Relaxed surfaces of YHf2N3 (P-3m1)

Miller indices refer to the conventional cell with roughly a = 3.3 Å, c = 8.1 Å. A slab's termination, or an adsorbate's site, needn't be the most stable one. Unless it was free, the lattice is the bulk crystal's, which may come from another functional.

A (10-12) slab (8 Hf, 12 N and 4 Y atoms), relaxed in r2SCAN:
24
Lattice="3.262 0 0 0 9.8677 0 0 0 22.4448" pbc="T T F"
N 1.631 4.82 7.682
Y 0 6.663 7.696
N 1.631 1.693 7.795
N 1.631 8.461 7.803
Hf 0 0.108 7.945
Hf 0 3.298 7.866
N 0 3.252 9.917
N 0 0.086 10.006
N 0 6.792 9.987
Hf 1.631 1.695 10.145
Y 1.631 5.047 10.103
Hf 1.631 8.305 10.138
Hf 0 0.108 12.307
Y 0 3.366 12.342
Hf 0 6.718 12.299
N 1.631 8.327 12.438
N 1.631 1.621 12.458
N 1.631 5.161 12.528
Hf 1.631 8.305 14.5
Hf 1.631 5.115 14.579
N 0 9.82 14.641
Y 1.631 1.75 14.749
N 0 6.72 14.65
N 0 3.593 14.763

A (10-12) slab with H added as an adsorbate (1 H, 16 Hf, 24 N and 8 Y atoms), relaxed in r2SCAN with the first 24 atoms held:
49
Lattice="6.5239 0 0 0 9.8677 0 0 0 22.4448" pbc="T T F"
N 1.631 4.82 6.432
N 4.893 4.82 6.432
Y 0 6.663 6.446
Y 3.262 6.663 6.446
N 1.631 1.693 6.545
N 4.893 1.693 6.545
Hf 0 3.298 6.616
Hf 3.262 3.298 6.616
N 1.631 8.461 6.553
N 4.893 8.461 6.553
Hf 0 0.108 6.695
Hf 3.262 0.108 6.695
N 0 3.252 8.667
N 3.262 3.252 8.667
N 0 6.792 8.737
N 3.262 6.792 8.737
N 0 0.086 8.756
N 3.262 0.086 8.756
Hf 1.631 1.695 8.895
Hf 4.893 1.695 8.895
Y 1.631 5.047 8.853
Y 4.893 5.047 8.853
Hf 1.631 8.305 8.888
Hf 4.893 8.305 8.888
Hf 0.019 0.082 11.078
Hf 3.243 0.082 11.078
Y 0 3.366 11.089
Y 3.262 3.366 11.089
Hf 0.02 6.737 11.059
Hf 3.242 6.737 11.059
N 1.631 1.617 11.212
N 4.893 1.61 11.196
N 1.631 8.326 11.192
N 4.893 8.324 11.201
N 1.631 5.167 11.281
N 4.893 5.171 11.277
Hf 1.631 5.109 13.334
Hf 4.893 5.113 13.32
Hf 4.893 8.311 13.264
N 3.278 9.832 13.35
N 6.508 9.832 13.35
N 3.27 6.712 13.37
N 6.516 6.712 13.37
Y 1.631 1.743 13.512
Y 4.893 1.749 13.486
N 0.004 3.592 13.508
N 3.258 3.592 13.508
Hf 1.631 8.308 13.485
H 1.631 8.389 15.404

A (10-12) slab with H added as an adsorbate (1 H, 16 Hf, 24 N and 8 Y atoms), relaxed in r2SCAN with the first 24 atoms held:
49
Lattice="6.5239 0 0 0 9.8677 0 0 0 22.4448" pbc="T T F"
N 1.631 4.82 6.432
N 4.893 4.82 6.432
Y 0 6.663 6.446
Y 3.262 6.663 6.446
N 1.631 1.693 6.545
N 4.893 1.693 6.545
Hf 0 3.298 6.616
Hf 3.262 3.298 6.616
N 1.631 8.461 6.553
N 4.893 8.461 6.553
Hf 0 0.108 6.695
Hf 3.262 0.108 6.695
N 0 3.252 8.667
N 3.262 3.252 8.667
N 0 6.792 8.737
N 3.262 6.792 8.737
N 0 0.086 8.756
N 3.262 0.086 8.756
Hf 1.631 1.695 8.895
Hf 4.893 1.695 8.895
Y 1.631 5.047 8.853
Y 4.893 5.047 8.853
Hf 1.631 8.305 8.888
Hf 4.893 8.305 8.888
Hf 0 6.716 11.041
Hf 3.262 6.716 11.04
Hf 0 0.115 11.074
Hf 3.262 0.131 11.072
Y 3.262 3.346 11.118
Y 0 3.356 11.103
N 1.634 1.614 11.237
N 4.891 1.614 11.237
N 1.636 8.324 11.19
N 4.888 8.324 11.19
N 1.635 5.166 11.272
N 4.89 5.166 11.272
Hf 1.631 8.311 13.245
Hf 4.893 8.311 13.246
Hf 1.627 5.117 13.325
Hf 4.898 5.117 13.325
N 0 9.767 13.282
N 0 3.666 13.431
N 0 6.727 13.388
N 3.262 6.724 13.381
N 3.262 9.823 13.421
N 3.262 3.603 13.543
Y 1.573 1.755 13.67
Y 4.951 1.756 13.67
H 6.523 1.677 15.286
